Relaxed structures from a DFT study of interstitial O near the interface of amorphous Al2O3 on amorphous InGa3Zn2O8

They can include metastable forms and reference structures, such as a clean host or a free molecule. Learned potentials proposed many of the starting structures, and made any amorphous part.

A periodic cell (Al52Ga30In10O159Zn20), relaxed in r2SCAN:
271
Lattice="11 0 0 0 11 0 0 0 25.3497" pbc="T T T"
Ga 8.361 3.849 0.257
O 7.828 9.396 0.257
O 0.164 9.798 0.256
In 2.528 3.889 0.463
Zn 3.547 0.64 0.666
O 5.609 7.213 0.731
Zn 7.566 0.354 0.753
Ga 5.555 5.25 0.966
Ga 3.455 7.348 0.99
Ga 9.501 9.073 1.036
O 1.509 7.733 1.129
O 5.785 3.192 1.208
O 3.69 5.475 1.154
O 8.956 5.283 1.41
In 0.042 6.137 1.414
O 8.99 2.684 1.586
O 2.969 2.251 1.682
Zn 10.936 2.778 1.687
O 3.23 10.073 1.719
O 0.354 0.874 1.757
Zn 1.368 9.685 1.899
O 6.254 0.359 2.207
O 8.948 10.545 2.189
O 0.807 4.348 2.379
O 9.839 7.783 2.425
Ga 6.049 2.11 2.631
O 5.991 5.52 2.813
O 3.903 7.809 2.782
Zn 8.287 6.426 2.877
O 7.231 8.015 3.135
Ga 10.277 0.345 3.2
Zn 8.703 3.743 3.174
Ga 5.596 7.296 3.347
Ga 3.805 9.826 3.436
Ga 2.832 1.991 3.473
In 7.244 10.029 3.524
O 0.369 9.8 3.631
O 0.924 6.655 3.784
O 4.649 2.541 3.871
O 7.316 2.499 3.914
Zn 4.774 4.577 3.924
Ga 10.719 8.044 4.028
O 2.861 0.319 4.135
Ga 1.275 4.743 4.118
O 10.047 1.831 4.305
Zn 2.767 7.101 4.311
O 8.729 5.222 4.364
O 5.365 9.731 4.397
O 1.784 2.903 4.636
O 3.096 5.194 4.689
O 8.662 10.684 4.945
O 2.894 8.876 5.041
Zn 1.59 10.356 5.147
Ga 8.315 1.547 5.183
O 5.114 7.205 5.17
Ga 5.466 2.446 5.58
O 5.895 4.249 5.64
O 10.077 7.982 5.707
Zn 10.71 2.872 5.895
O 0.528 4.673 5.857
O 6.635 1.119 6.046
Ga 4.558 8.829 5.983
In 7.817 4.955 6.248
Zn 4.803 5.842 6.426
O 8.754 2.84 6.516
In 2.442 3.837 6.579
Zn 10.752 6.288 6.663
In 9.153 9.595 6.722
O 0.535 10.287 6.7
O 4.045 2.415 6.763
O 4.517 10.429 6.991
O 7.111 9.177 7.213
Ga 6.296 10.807 7.341
O 0.961 2.428 7.472
O 9.197 5.697 7.534
O 1.368 7.029 7.471
O 6.319 6.011 7.656
Zn 1.509 0.551 7.798
O 3.651 5.074 7.769
O 4.211 8.039 7.804
Ga 0.859 8.717 7.76
O 8.903 0.258 8.112
Ga 4.46 1.913 8.477
In 8.059 2.204 8.505
O 10.133 8.814 8.483
O 6.145 1.153 8.669
Zn 2.9 6.691 8.73
Ga 3.864 9.782 8.695
In 6.196 7.829 8.771
O 3.169 0.729 8.918
O 2.018 9.557 8.87
Ga 5.458 4.829 8.954
O 7.132 3.987 9.073
Ga 0.383 2.729 9.241
Zn 8.776 5.119 9.305
O 9.664 3.218 9.558
O 5.497 9.698 9.634
O 4.522 3.29 9.683
O 0.263 0.875 9.755
O 1.628 3.957 9.827
Ga 9.601 10.943 9.829
Ga 9.517 7.902 9.939
O 4.865 6.299 9.968
O 7.789 7.323 9.987
Zn 1.923 0.044 10.383
O 10.066 6.227 10.41
Zn 6.314 0.229 10.56
O 8.208 1.013 10.58
O 2.107 6.932 10.618
Ga 3.094 3.347 10.833
O 9.805 9.475 11.004
In 0.759 5.394 11.204
O 3.026 9.791 11.293
O 2.465 1.747 11.509
In 9.171 2.604 11.691
Zn 7.863 6.32 11.746
Ga 4.452 6.372 11.771
Ga 2.207 8.295 11.891
O 5.326 1.026 12.04
O 3.538 4.683 12.042
O 0.011 3.54 12.072
O 8.196 4.461 12.124
O 6.095 6.907 12.415
Zn 3.691 0.158 12.513
O 10.295 1.044 12.807
Ga 1.072 1.536 12.771
Ga 9.869 9.12 12.861
O 3.509 7.485 12.972
O 8.522 7.842 12.978
O 0.648 8.348 12.993
O 0.687 5.663 13.298
Ga 6.195 1.866 13.388
O 1.979 0.038 13.472
Ga 6.758 8.247 13.54
O 8.039 2.116 13.613
O 5.992 3.677 13.662
Zn 4.113 4.135 13.765
Al 7.832 4.1 13.818
O 6.584 10.044 13.765
Al 0.183 4.077 13.855
O 1.394 2.78 14.021
Al 0.735 7.085 14.278
O 9.728 10.03 14.453
Ga 9.459 0.945 14.578
O 9.544 4.037 14.573
O 7.509 5.619 14.778
Al 3.773 7.524 14.812
O 4.219 5.721 15.002
O 5.53 1.366 15.099
O 5.788 7.628 15.09
O 3.425 9.325 15.086
Al 2.05 10.483 15.121
O 2.124 6.848 15.28
O 10.366 7.298 15.33
Al 6.495 10.85 15.302
O 3.327 3.448 15.505
Al 5.893 5.805 15.615
Al 8.803 6.507 15.701
Al 1.531 2.531 15.796
O 0.856 4.322 15.806
Al 2.557 5.157 15.844
O 8.083 0.39 15.901
O 10.576 1.924 15.869
O 2.344 0.967 16.02
Al 9.992 9.007 15.965
O 0.732 9.663 16.024
Al 4.836 2.712 16.146
O 8.302 8.223 16.081
Al 9.856 3.588 16.356
O 5.862 4.141 16.465
O 5.789 9.815 16.518
Al 6.638 8.224 16.738
Al 4.122 9.374 16.739
O 8.16 2.895 16.938
O 9.049 5.209 16.916
O 4.109 7.66 17.018
O 6.736 6.385 17.172
Al 7.38 4.446 17.351
Al 8.043 1.234 17.461
O 4.404 1.962 17.64
O 2.646 5.314 17.594
O 2.97 10.223 17.639
O 1.648 2.606 17.736
Al 1.224 9.649 17.756
Al 2.775 1.055 17.889
Al 2.93 6.987 18.138
O 10.264 9.142 18.074
O 10.424 3.505 18.152
O 1.48 7.986 18.241
O 6.625 0.638 18.327
Al 1.289 4.354 18.366
O 0.991 0.252 18.537
O 9.454 0.847 18.454
Al 0.015 1.836 18.482
O 6.945 8.549 18.467
O 0.222 5.759 18.593
Al 9.564 5.07 18.941
Al 7.341 6.84 18.93
Al 10.837 7.462 18.962
O 7.601 4.797 19.075
O 9.088 6.878 19.094
Al 5.224 1.581 19.195
Al 9.547 10.282 19.316
Al 6.47 10.078 19.377
O 4.804 9.382 19.608
O 3.481 0.985 19.65
O 3.527 6.809 19.77
O 6.045 2.924 20.123
O 1.958 4.264 20.093
O 6.032 6.447 20.069
O 0.561 1.95 20.191
O 8.059 10.129 20.213
Al 1.087 0.208 20.431
Al 6.21 4.709 20.516
O 2.207 9.798 20.547
O 5.782 0.477 20.616
O 9.905 4.644 20.64
Al 4.989 7.854 20.585
Al 3.885 10.519 20.649
O 0.259 7.534 20.693
O 10.552 10.349 20.729
Al 3.012 5.518 20.84
Al 1.361 3.039 21.27
O 4.438 4.606 21.388
Al 6.647 1.833 21.481
Al 0.106 5.833 21.535
Al 1.838 8.205 21.493
O 6.345 8.611 21.547
O 3.696 8.215 21.848
O 1.865 6.287 21.936
Al 7.696 9.598 21.87
O 8.325 2.361 21.976
O 7.225 4.859 22.025
Al 8.944 4.253 22.135
O 1.054 0.533 22.218
O 2.754 2.466 22.284
O 0.495 4.011 22.439
Al 10.732 10.221 22.545
O 3.984 10.948 22.471
O 9.681 5.983 22.633
Al 4.199 3.405 22.672
O 9.195 9.074 22.685
O 7.179 0.118 22.836
O 5.685 2.454 22.85
Al 2.534 0.813 23.038
O 1.099 9.05 22.963
Al 6.617 5.759 23.435
O 5.034 6.363 23.432
Al 9.249 7.448 23.445
Al 4.331 7.924 23.435
Al 8.511 1.37 23.458
Al 5.447 10.834 23.512
O 10.009 0.471 23.86
O 9.314 3.765 23.97
O 7.57 7.161 23.956
Al 0.081 3.908 24.118
O 5.48 9.164 24.099
O 10.879 7.576 24.244
O 4.101 3.496 24.441
O 3.059 8.081 24.64
O 2.096 0.414 24.68
Al 1.317 8.537 24.711
Al 5.731 2.585 24.779
O 5.125 0.865 24.906
O 7.549 1.913 24.862
O 6.719 4.619 24.856
O 0.556 2.511 25.086
O 0.921 5.083 25.111
Al 6.638 8.225 25.058
Al 0.389 0.683 25.221
O 9.851 7.37 25.299

A periodic cell (Al52Ga30In10O159Zn20), relaxed in r2SCAN:
271
Lattice="11 0 0 0 11 0 0 0 25.3497" pbc="T T T"
Ga 8.518 3.668 0.176
O 9.838 4.933 0.214
O 7.129 5.033 0.19
In 2.522 3.924 0.278
O 7.84 9.335 0.26
O 0.321 10.02 0.278
Zn 7.322 0.229 0.524
Zn 3.65 0.793 0.668
O 5.625 7.272 0.899
Ga 3.436 7.388 1.025
Ga 9.585 9.114 0.985
O 5.739 3.202 1.13
Ga 5.499 5.252 1.157
O 3.671 5.503 1.187
In 0.124 6.243 1.213
O 1.545 7.859 1.248
O 2.99 2.387 1.643
Zn 10.873 3.066 1.645
O 0.322 1.153 1.714
O 3.373 10.216 1.719
O 8.879 2.968 1.843
Zn 1.514 9.887 1.838
O 6.303 0.437 2.165
O 9.021 10.522 2.189
O 9.891 7.709 2.373
O 0.69 4.6 2.452
Ga 6.076 2.181 2.594
O 3.927 7.904 2.805
O 5.998 5.501 2.942
Ga 10.311 0.474 3.092
Ga 5.644 7.327 3.228
O 7.27 8.108 3.24
Ga 2.828 2.102 3.417
Zn 8.49 3.903 3.396
Ga 3.858 9.943 3.463
In 7.279 10.142 3.485
O 0.451 9.94 3.555
O 4.663 2.584 3.85
Ga 10.914 8.188 3.877
O 7.229 2.484 4.036
Zn 4.761 4.601 4.034
O 1.076 6.815 4.026
Zn 8.559 6.973 3.957
O 2.844 0.433 4.096
Ga 1.295 4.891 4.149
O 10.041 1.819 4.339
Zn 2.922 7.208 4.428
O 5.415 9.93 4.432
O 1.78 3.008 4.584
O 8.686 5.248 4.633
O 3.127 5.252 4.8
O 8.602 10.704 5.004
O 5.12 7.311 5.126
O 2.967 9.035 5.073
Zn 1.615 10.472 5.141
Ga 8.354 1.552 5.251
O 9.824 7.941 5.377
Ga 5.52 2.453 5.556
O 5.883 4.269 5.73
Zn 10.764 2.9 5.838
O 0.536 4.704 5.881
Ga 4.651 8.947 5.978
O 6.708 1.222 6.231
Zn 4.783 5.952 6.4
In 7.746 4.888 6.547
O 8.84 2.849 6.562
In 2.471 3.851 6.558
Zn 10.718 6.331 6.572
O 0.489 10.255 6.639
O 4.062 2.419 6.736
In 9.118 9.542 6.676
O 4.572 10.498 7.048
O 7.076 9.157 7.223
O 0.982 2.417 7.449
O 1.366 7.058 7.371
Ga 6.358 10.827 7.425
O 9.215 5.835 7.599
O 6.26 6.11 7.663
Ga 0.881 8.73 7.73
Zn 1.474 0.529 7.793
O 3.663 5.11 7.769
O 4.184 8.094 7.818
O 8.851 0.189 8.14
Ga 4.47 1.913 8.447
O 10.124 8.713 8.368
In 8.052 2.164 8.489
Zn 2.879 6.727 8.69
Ga 3.859 9.823 8.707
O 6.138 1.153 8.771
O 7.138 4.027 8.781
In 6.161 7.859 8.83
O 1.989 9.629 8.83
O 3.16 0.764 8.93
Ga 5.395 4.856 8.891
Ga 0.376 2.734 9.202
Zn 8.849 5.092 9.328
O 9.649 3.215 9.549
O 0.241 0.885 9.731
O 4.54 3.3 9.665
O 5.473 9.704 9.69
O 1.626 3.947 9.815
Ga 9.582 10.952 9.85
Ga 9.514 7.872 9.865
O 4.868 6.298 9.984
O 7.783 7.341 10.001
Zn 1.915 0.083 10.385
O 10.053 6.229 10.467
Zn 6.293 0.235 10.607
O 8.206 1.018 10.604
O 2.068 6.95 10.565
Ga 3.103 3.334 10.811
O 9.836 9.446 10.943
In 0.777 5.386 11.198
O 2.996 9.795 11.276
O 2.464 1.747 11.518
In 9.182 2.592 11.699
Zn 7.887 6.321 11.737
Ga 4.474 6.346 11.783
Ga 2.206 8.281 11.865
O 3.529 4.669 12.034
O 5.301 1.019 12.077
O 0.012 3.538 12.063
O 8.169 4.436 12.093
O 6.109 6.885 12.424
Zn 3.676 0.129 12.53
O 10.3 1.037 12.793
Ga 1.077 1.527 12.781
Ga 9.879 9.095 12.81
O 3.503 7.468 12.954
O 8.523 7.838 12.963
O 0.65 8.328 12.974
O 0.708 5.643 13.292
Ga 6.188 1.854 13.412
O 1.965 0.023 13.486
Ga 6.762 8.236 13.536
O 8.035 2.1 13.617
O 5.984 3.666 13.659
Al 0.179 4.064 13.843
Zn 4.093 4.104 13.761
Al 7.826 4.087 13.802
O 6.578 10.03 13.771
O 1.394 2.777 14.025
Al 0.736 7.069 14.262
O 9.726 10.015 14.399
Ga 9.453 0.93 14.565
O 9.542 4.029 14.554
O 7.505 5.598 14.767
Al 3.764 7.503 14.806
O 4.213 5.698 14.989
O 5.535 1.351 15.122
O 5.783 7.606 15.079
O 3.398 9.302 15.081
Al 2.022 10.461 15.138
O 2.116 6.827 15.273
O 10.355 7.28 15.299
Al 6.495 10.832 15.314
O 3.316 3.428 15.511
Al 5.887 5.777 15.604
Al 8.798 6.483 15.695
O 10.571 1.908 15.842
Al 1.507 2.507 15.805
O 0.84 4.298 15.829
Al 2.549 5.137 15.843
O 8.099 0.345 15.903
Al 9.97 8.991 15.899
O 2.316 0.946 16.032
O 0.687 9.653 16.041
O 8.296 8.209 16.059
Al 4.82 2.689 16.162
Al 9.866 3.568 16.351
O 5.856 4.115 16.466
O 5.767 9.791 16.51
Al 6.625 8.201 16.715
Al 4.099 9.35 16.735
O 8.168 2.859 16.902
O 9.056 5.181 16.899
O 4.107 7.634 16.997
O 6.752 6.358 17.153
Al 7.395 4.407 17.323
Al 8.055 1.206 17.461
O 4.369 1.925 17.643
O 2.652 5.298 17.589
O 2.931 10.184 17.631
O 1.621 2.583 17.757
Al 1.176 9.619 17.785
Al 2.739 1.015 17.904
Al 2.937 6.973 18.137
O 10.396 3.476 18.187
O 1.478 7.952 18.242
O 10.28 9.12 18.156
O 6.623 0.609 18.305
Al 1.296 4.343 18.362
O 6.952 8.528 18.433
O 9.45 0.83 18.483
O 0.982 0.236 18.58
Al 0.008 1.823 18.555
O 0.215 5.731 18.586
Al 7.34 6.831 18.906
Al 9.568 5.053 18.95
Al 10.839 7.433 18.99
O 7.619 4.714 19.05
O 9.078 6.843 19.087
Al 5.191 1.526 19.183
Al 6.462 10.04 19.34
Al 9.541 10.266 19.365
O 3.447 0.912 19.65
O 4.809 9.305 19.604
O 3.555 6.791 19.757
O 6.026 6.389 20.004
O 6.01 2.839 20.122
O 1.984 4.262 20.076
O 8.032 10.076 20.219
O 0.558 1.938 20.268
Al 6.218 4.637 20.42
Al 1.098 0.176 20.477
O 5.721 0.375 20.558
Al 5.003 7.799 20.595
O 2.186 9.733 20.58
O 9.9 4.709 20.701
O 0.256 7.474 20.716
Al 3.88 10.442 20.655
Al 3.046 5.505 20.821
O 10.534 10.365 20.783
Al 1.383 3.077 21.292
O 4.491 4.626 21.385
Al 6.63 1.632 21.477
Al 1.816 8.161 21.542
Al 0.199 5.796 21.623
O 6.398 8.457 21.571
O 8.31 2.207 21.745
Al 8.858 3.973 21.917
O 7.309 4.888 21.861
O 1.957 6.309 21.926
O 3.717 8.222 21.867
Al 7.692 9.542 21.89
O 2.809 2.435 22.177
O 1.126 0.413 22.269
O 0.625 4.099 22.462
O 4 10.918 22.493
Al 4.243 3.363 22.6
Al 10.721 10.214 22.602
O 9.202 9.069 22.73
O 7.098 0.075 22.753
O 5.719 2.403 22.8
Al 2.589 0.858 23.025
O 10.102 6.032 23.001
O 0.914 8.861 23.053
Al 6.683 5.856 23.22
Al 8.772 1.671 23.428
O 5.125 6.445 23.536
Al 4.277 7.937 23.485
Al 5.465 10.773 23.505
O 9.322 3.446 23.601
Al 9.393 7.5 23.598
O 10.088 0.554 23.847
O 7.689 7.12 23.976
Al 10.924 4.407 24.125
O 5.484 9.126 24.144
O 6.682 4.346 24.291
O 4.112 3.428 24.358
O 2.192 0.722 24.701
Al 5.769 2.606 24.7
O 2.979 8.098 24.665
Al 1.152 8.488 24.81
O 5.302 0.832 24.921
O 7.684 1.948 24.87
O 1.261 5.393 24.921
O 0.514 2.805 25.067
O 10.347 7.818 25.066
Al 6.646 8.134 25.07
Al 0.465 0.931 25.201

A periodic cell (Al52Ga30In10O159Zn20, charge +2), relaxed in r2SCAN:
271
Lattice="11 0 0 0 11 0 0 0 25.3497" pbc="T T T"
O 7.845 9.284 0.256
O 0.312 9.988 0.29
In 2.421 3.885 0.366
Zn 7.22 0.104 0.62
Zn 3.575 0.739 0.672
O 9.113 5.639 0.846
O 5.659 7.127 0.816
Ga 5.528 5.167 0.911
Ga 3.5 7.337 0.983
Ga 9.585 9.128 1.02
O 5.777 3.118 1.129
O 3.679 5.436 1.128
O 1.62 7.877 1.254
O 8.149 6.162 1.474
In 0.25 6.337 1.538
O 8.938 3.689 1.553
O 0.148 1.143 1.668
O 2.952 2.336 1.682
Zn 10.797 3.011 1.698
O 3.354 10.167 1.719
Zn 1.497 9.864 1.853
O 6.162 0.317 2.217
O 8.94 10.554 2.179
O 0.732 4.495 2.456
O 9.972 7.861 2.468
Ga 5.969 2.073 2.602
O 4.016 7.836 2.734
O 6.042 5.355 2.793
Ga 10.257 0.427 3.151
Zn 7.93 4.303 3.169
Ga 5.705 7.216 3.195
O 7.27 8.1 3.212
Ga 3.89 9.899 3.442
Ga 2.806 2.067 3.466
O 0.49 10.002 3.587
In 7.255 10.116 3.567
O 7.39 2.519 3.683
O 1.053 6.76 3.832
O 4.647 2.565 3.863
Zn 4.732 4.585 3.945
Zn 8.632 7.099 4.023
Ga 0.003 8.255 3.988
O 2.927 0.402 4.123
Ga 1.292 4.807 4.177
O 10.078 1.885 4.267
Zn 2.935 7.136 4.294
O 5.401 9.834 4.472
O 8.576 5.333 4.596
O 1.778 2.956 4.656
O 3.108 5.216 4.732
O 8.682 10.782 4.942
O 2.927 8.947 4.978
Ga 8.336 1.672 5.079
O 5.109 7.211 5.061
Zn 1.693 10.494 5.19
O 9.893 7.994 5.437
Ga 5.372 2.464 5.614
O 5.885 4.236 5.637
O 6.63 1.19 5.929
Zn 10.723 2.885 5.859
O 0.513 4.711 5.886
Ga 4.58 8.849 5.957
Zn 4.78 5.888 6.369
O 8.764 2.858 6.491
In 7.738 4.901 6.519
O 0.534 10.258 6.649
In 2.401 3.851 6.651
Zn 10.737 6.328 6.674
In 9.181 9.658 6.69
O 3.991 2.421 6.805
O 4.494 10.473 6.971
O 7.122 9.242 7.168
Ga 6.279 10.86 7.207
O 1.4 7.062 7.37
O 0.931 2.424 7.484
O 9.208 5.808 7.6
O 6.258 6.11 7.626
O 3.667 5.104 7.758
O 4.204 8.085 7.763
Ga 0.898 8.727 7.762
Zn 1.454 0.542 7.859
O 9.005 0.264 8.123
O 10.136 8.713 8.365
Ga 4.485 1.924 8.507
In 8.081 2.164 8.463
O 6.169 1.142 8.606
Zn 2.924 6.733 8.706
Ga 3.866 9.837 8.679
O 7.135 4.023 8.757
In 6.195 7.888 8.774
O 2.009 9.634 8.847
Ga 5.417 4.873 8.9
O 3.187 0.762 8.963
Ga 0.374 2.751 9.267
Zn 8.833 5.101 9.341
O 9.632 3.216 9.539
O 4.572 3.316 9.698
O 5.465 9.699 9.655
O 0.284 0.902 9.784
O 1.659 3.971 9.789
Ga 9.513 7.888 9.87
Ga 9.621 10.967 9.862
O 4.856 6.325 9.954
O 7.785 7.329 9.968
Zn 1.96 0.109 10.441
O 10.063 6.241 10.448
Zn 6.304 0.212 10.551
O 8.193 1.005 10.568
O 2.084 6.989 10.557
Ga 3.117 3.361 10.829
O 9.842 9.456 10.946
In 0.804 5.43 11.164
O 3.021 9.806 11.309
O 2.478 1.794 11.564
In 9.141 2.574 11.686
Zn 7.891 6.328 11.741
Ga 4.479 6.371 11.769
Ga 2.215 8.3 11.888
O 5.323 1.016 12.03
O -0.001 3.537 11.951
O 3.521 4.707 12.035
O 8.195 4.446 12.108
O 6.115 6.891 12.409
Zn 3.716 0.125 12.562
O 10.307 1.083 12.816
Ga 1.095 1.556 12.825
Ga 9.881 9.092 12.816
O 8.52 7.845 12.95
O 3.506 7.465 12.96
O 0.655 8.326 12.986
O 0.654 5.637 13.274
Ga 6.179 1.859 13.386
O 1.978 0.055 13.495
Ga 6.758 8.239 13.535
O 8.028 2.108 13.613
O 5.981 3.672 13.636
Al 0.064 4.053 13.675
Zn 4.102 4.136 13.76
Al 7.815 4.088 13.811
O 6.562 10.034 13.757
O 1.285 2.855 14.078
Al 0.724 7.051 14.265
O 9.725 10.021 14.398
Ga 9.448 0.936 14.582
O 9.551 4.028 14.573
O 7.507 5.595 14.778
Al 3.759 7.491 14.812
O 4.222 5.697 15.007
O 5.52 1.355 15.094
O 5.789 7.608 15.079
O 3.378 9.296 15.068
Al 2.005 10.459 15.138
O 2.108 6.785 15.263
O 10.346 7.27 15.303
Al 6.486 10.839 15.296
O 3.303 3.422 15.495
Al 5.892 5.778 15.619
Al 8.792 6.476 15.718
Al 1.461 2.5 15.849
O 8.085 0.347 15.903
O 10.553 1.893 15.886
Al 2.568 5.12 15.877
Al 9.962 8.984 15.894
O 2.299 0.942 16.032
O 0.679 9.642 16.044
O 0.862 4.27 16.136
O 8.292 8.207 16.069
Al 4.809 2.687 16.151
Al 9.879 3.569 16.389
O 5.856 4.108 16.469
O 5.762 9.807 16.504
Al 6.615 8.212 16.714
Al 4.093 9.365 16.707
O 8.163 2.85 16.926
O 9.048 5.173 16.924
O 4.111 7.652 16.986
O 6.746 6.362 17.169
Al 7.387 4.393 17.345
Al 8.055 1.194 17.468
O 4.368 1.913 17.636
O 2.706 5.308 17.617
O 2.931 10.173 17.637
O 1.608 2.51 17.809
Al 1.172 9.595 17.784
Al 2.736 0.998 17.908
Al 2.957 6.982 18.135
O 10.363 3.446 18.247
Al 1.257 4.334 18.227
O 1.479 7.932 18.25
O 10.273 9.087 18.161
O 6.622 0.607 18.337
O 6.943 8.541 18.438
O 9.431 0.793 18.51
O 0.966 0.185 18.613
Al 10.998 1.79 18.576
O 0.198 5.709 18.638
Al 7.34 6.841 18.902
Al 9.55 5.032 18.996
Al 10.834 7.418 18.989
O 7.602 4.714 19.08
O 9.071 6.833 19.123
Al 5.188 1.519 19.175
Al 6.472 10.052 19.356
Al 9.531 10.22 19.37
O 3.479 0.893 19.657
O 4.84 9.325 19.671
O 3.58 6.803 19.757
O 1.978 4.229 20.011
O 5.992 2.884 20.106
O 6.06 6.419 20.054
O 0.531 1.877 20.299
O 8.028 10.015 20.257
Al 1.066 0.124 20.492
Al 6.207 4.679 20.45
O 5.773 0.423 20.629
Al 4.997 7.794 20.626
O 2.187 9.707 20.605
Al 3.033 5.472 20.746
O 0.256 7.465 20.725
Al 3.863 10.435 20.676
O 9.832 4.708 20.779
O 10.512 10.305 20.804
Al 1.42 3.041 21.212
Al 6.558 1.792 21.434
O 4.465 4.611 21.372
Al 1.83 8.12 21.547
Al 0.199 5.79 21.584
O 6.339 8.447 21.688
O 8.264 2.168 21.917
O 1.962 6.254 21.893
O 3.703 8.183 21.89
Al 7.708 9.432 21.9
Al 8.824 3.924 21.994
O 7.247 4.788 21.971
O 2.806 2.401 22.168
O 1.111 0.345 22.297
O 0.653 4.039 22.407
O 3.991 10.887 22.517
Al 4.189 3.39 22.618
Al 10.737 10.13 22.601
O 9.214 8.985 22.747
O 5.68 2.424 22.846
O 7.174 10.936 22.91
Al 2.568 0.835 23.032
O 10.272 6.048 23.082
O 0.912 8.793 23.081
Al 8.475 1.141 23.396
Al 6.689 5.729 23.373
O 5.12 6.344 23.536
Al 4.296 7.848 23.475
Al 5.443 10.676 23.521
Al 9.441 7.455 23.645
O 9.274 3.789 23.75
O 10.028 0.449 23.843
Al 10.997 4.361 23.992
O 7.737 7.016 24.031
O 5.46 9.05 24.201
O 4.033 3.424 24.392
O 2.974 7.979 24.636
O 2.129 0.76 24.709
Al 5.634 2.541 24.721
O 6.667 4.516 24.749
Al 1.156 8.429 24.829
O 5.24 0.768 24.923
O 7.634 1.818 24.851
O 0.407 2.814 25.055
Al 6.681 8.072 25.061
Al 0.38 0.905 25.177
Ga 8.216 3.574 25.231
O 0.963 5.32 25.15
O 10.342 7.766 25.155
